Relaxed structures: Fd-3m YNi2(100) on Pm-3m Po(100)

2 cells of YNi2(100) on 5 of Po(100), with [010] along [012]; the film is strained by +4.4% and +4.4% in the plane and −4.2% along its normal. The learned potential PET-MAD placed the film on the substrate, for up to three pairs of terminations. DFT then relaxed up to 6 Å on each side of the interface, with the rest of the substrate held and the rest of the film rigid, and the same atoms of each slab alone.

The interface (28 Ni, 20 Po and 14 Y atoms), relaxed in r2SCAN+rVV10:
62
Lattice="3.3151 6.6302 0 -6.6302 3.3151 0 0 0 38.4" pbc="T T F"
Po -3.326 3.278 7.519
Po -0.011 3.278 7.519
Po -3.326 6.593 7.519
Po -0.011 6.593 7.519
Po -3.326 9.908 7.519
Po -3.31 3.299 10.955
Po 0.005 3.299 10.955
Po -3.31 6.614 10.955
Po 0.005 6.614 10.955
Po -3.31 9.929 10.955
Po -3.228 6.628 14.136
Po -3.298 3.309 14.241
Po 0.022 3.29 14.15
Po 0.047 6.652 14.177
Po -6.589 3.329 14.306
Po 1.552 4.119 16.892
Po -4.891 4.467 17.86
Po 0.681 7.146 17.932
Po -1.619 4.285 18.038
Po -2.905 7.999 19.44
Ni -3.308 5.186 19.942
Ni -0.849 6.091 19.867
Y 0.718 3.664 20.103
Ni -5.818 4.162 20.157
Ni 1.815 6.733 20.162
Y -3.233 2.395 20.362
Ni -0.773 1.817 21.747
Ni -1.616 4.37 21.666
Ni -2.422 6.784 21.732
Ni -3.257 9.24 21.819
Y -4.519 4.791 22.413
Y 0.448 6.307 22.379
Ni -2.462 2.657 23.312
Ni 0.053 3.497 23.317
Ni -1.537 8.444 23.342
Ni -4.107 7.591 23.374
Y -0.38 0.576 24.176
Y -2.017 5.533 24.169
Ni -4.092 3.469 25.006
Ni 0.881 5.127 25.006
Ni -4.92 5.956 25.009
Ni 0.052 7.613 25.009
Y -1.192 3.057 25.858
Y -2.85 8.029 25.858
Ni -5.755 4.299 26.702
Ni -3.267 5.127 26.7
Ni -0.782 5.956 26.702
Ni 1.705 6.785 26.7
Y -3.677 2.229 27.531
Y 1.295 3.886 27.531
Ni -0.764 1.765 28.442
Ni -1.625 4.348 28.442
Ni -2.422 6.738 28.442
Ni -3.282 9.32 28.442
Y -4.509 4.714 29.191
Y 0.464 6.371 29.191
Ni -2.458 2.637 29.97
Ni 0.062 3.478 29.968
Ni -4.115 7.609 29.97
Ni -1.596 8.451 29.968
Y -0.364 0.566 30.945
Y -2.022 5.538 30.945

The strained slab of Fd-3m YNi2(100) alone (28 Ni and 14 Y atoms), relaxed in r2SCAN+rVV10:
42
Lattice="3.3151 6.6302 0 -6.6302 3.3151 0 0 0 24" pbc="T T F"
Ni -5.709 4.277 6.646
Ni -3.255 5.095 6.645
Ni -0.736 5.934 6.646
Ni 1.718 6.752 6.645
Y -3.656 2.198 6.947
Y 1.317 3.856 6.947
Ni -0.772 1.843 8.09
Ni -1.562 4.214 8.091
Ni -2.43 6.816 8.09
Ni -3.22 9.186 8.091
Y -4.48 4.687 8.894
Y 0.493 6.344 8.894
Ni -2.408 2.615 9.739
Ni 0.073 3.442 9.738
Ni -4.065 7.588 9.739
Ni -1.584 8.414 9.739
Y -0.337 0.544 10.587
Y -1.994 5.516 10.587
Ni -4.068 3.443 11.426
Ni 0.905 5.1 11.426
Ni -4.896 5.929 11.429
Ni 0.077 7.587 11.429
Y -1.168 3.03 12.277
Y -2.826 8.002 12.277
Ni -5.73 4.272 13.122
Ni -3.243 5.1 13.119
Ni -0.758 5.929 13.122
Ni 1.73 6.758 13.119
Y -3.653 2.202 13.95
Y 1.319 3.859 13.95
Ni -0.74 1.739 14.862
Ni -1.601 4.321 14.862
Ni -2.397 6.711 14.862
Ni -3.258 9.294 14.862
Y -4.484 4.687 15.611
Y 0.488 6.344 15.611
Ni -2.434 2.61 16.389
Ni 0.086 3.451 16.388
Ni -4.091 7.582 16.389
Ni -1.572 8.424 16.388
Y -0.34 0.539 17.365
Y -1.997 5.512 17.365

The interface (28 Ni, 20 Po and 14 Y atoms), relaxed in r2SCAN+rVV10:
62
Lattice="3.3151 6.6302 0 -6.6302 3.3151 0 0 0 38.4" pbc="T T F"
Po -3.326 3.278 7.518
Po -0.011 3.278 7.518
Po -3.326 6.593 7.518
Po -0.011 6.593 7.518
Po -3.326 9.908 7.518
Po -3.31 3.299 10.954
Po 0.005 3.299 10.954
Po -3.31 6.614 10.954
Po 0.005 6.614 10.954
Po -3.31 9.929 10.954
Po -0.001 6.624 14.142
Po -0.024 3.269 14.223
Po -3.3 6.572 14.164
Po -3.3 9.912 14.17
Po -3.324 3.281 14.369
Po 1.616 4.748 16.762
Po -4.73 4.46 18.519
Po 2.223 7.136 18.714
Po -2.022 7.179 18.947
Po -1.219 4.064 18.964
Y 1.693 4.035 19.843
Y -3.307 2.268 20.296
Ni -2.977 5.186 20.925
Ni -0.477 5.939 21.017
Ni -5.403 4.323 21.127
Ni 1.973 6.762 21.189
Y -0.679 3.023 21.901
Y -2.609 8.059 21.944
Ni -3.744 3.493 22.731
Ni 1.187 5.095 22.713
Ni -4.566 5.988 22.692
Ni 0.348 7.605 22.757
Y -1.702 5.515 23.482
Y -0.048 0.571 23.654
Ni -2.105 2.643 24.401
Ni 0.384 3.462 24.441
Ni -3.778 7.622 24.436
Ni -1.287 8.46 24.416
Y -4.154 4.733 25.278
Y 0.738 6.36 25.28
Ni -0.455 1.815 26.098
Ni -1.285 4.302 26.095
Ni -2.113 6.788 26.098
Ni -2.942 9.274 26.095
Y -3.355 2.232 26.962
Y 1.618 3.89 26.962
Ni -5.459 4.292 27.808
Ni -2.915 5.14 27.808
Ni -0.486 5.95 27.808
Ni 2.058 6.797 27.808
Y -0.867 3.06 28.616
Y -2.525 8.032 28.616
Ni -3.779 3.503 29.431
Ni 1.193 5.161 29.431
Ni -4.586 5.929 29.431
Ni 0.386 7.587 29.431
Y -0.034 0.574 30.546
Y -1.692 5.547 30.546
Ni -2.053 2.664 30.887
Ni 0.32 3.453 30.889
Ni -3.71 7.637 30.887
Ni -1.338 8.425 30.889

The strained slab of Fd-3m YNi2(100) alone (28 Ni and 14 Y atoms), relaxed in r2SCAN+rVV10:
42
Lattice="3.3151 6.6302 0 -6.6302 3.3151 0 0 0 25.6" pbc="T T F"
Y 1.047 5.711 6.835
Y -3.348 2.293 8.005
Ni -0.5 6.125 8.715
Ni 2.014 6.967 8.721
Ni -5.437 4.091 8.779
Ni -2.765 4.984 8.778
Y -0.281 3.208 9.144
Y -3.03 7.819 9.159
Ni 1.201 5.209 10.323
Ni -4.531 5.831 10.341
Ni -3.737 3.438 10.384
Ni 0.366 7.702 10.372
Y -0.002 0.547 11.117
Y -1.67 5.505 11.114
Ni -2.054 2.65 11.983
Ni 0.4 3.462 11.975
Ni -3.745 7.606 11.976
Ni -1.298 8.428 11.982
Y 0.806 6.385 12.845
Y -4.158 4.705 12.88
Ni -0.431 1.812 13.663
Ni -1.261 4.298 13.661
Ni -2.089 6.785 13.663
Ni -2.919 9.271 13.661
Y -3.331 2.229 14.527
Y 1.642 3.886 14.527
Ni -5.435 4.289 15.373
Ni -2.891 5.137 15.374
Ni -0.462 5.947 15.373
Ni 2.082 6.794 15.374
Y -0.844 3.056 16.182
Y -2.501 8.029 16.182
Ni -3.756 3.5 16.997
Ni 1.217 5.158 16.997
Ni -4.563 5.926 16.997
Ni 0.41 7.583 16.997
Y -0.01 0.571 18.111
Y -1.668 5.544 18.111
Ni -2.029 2.661 18.453
Ni 0.344 3.449 18.454
Ni -3.687 7.634 18.453
Ni -1.314 8.422 18.454
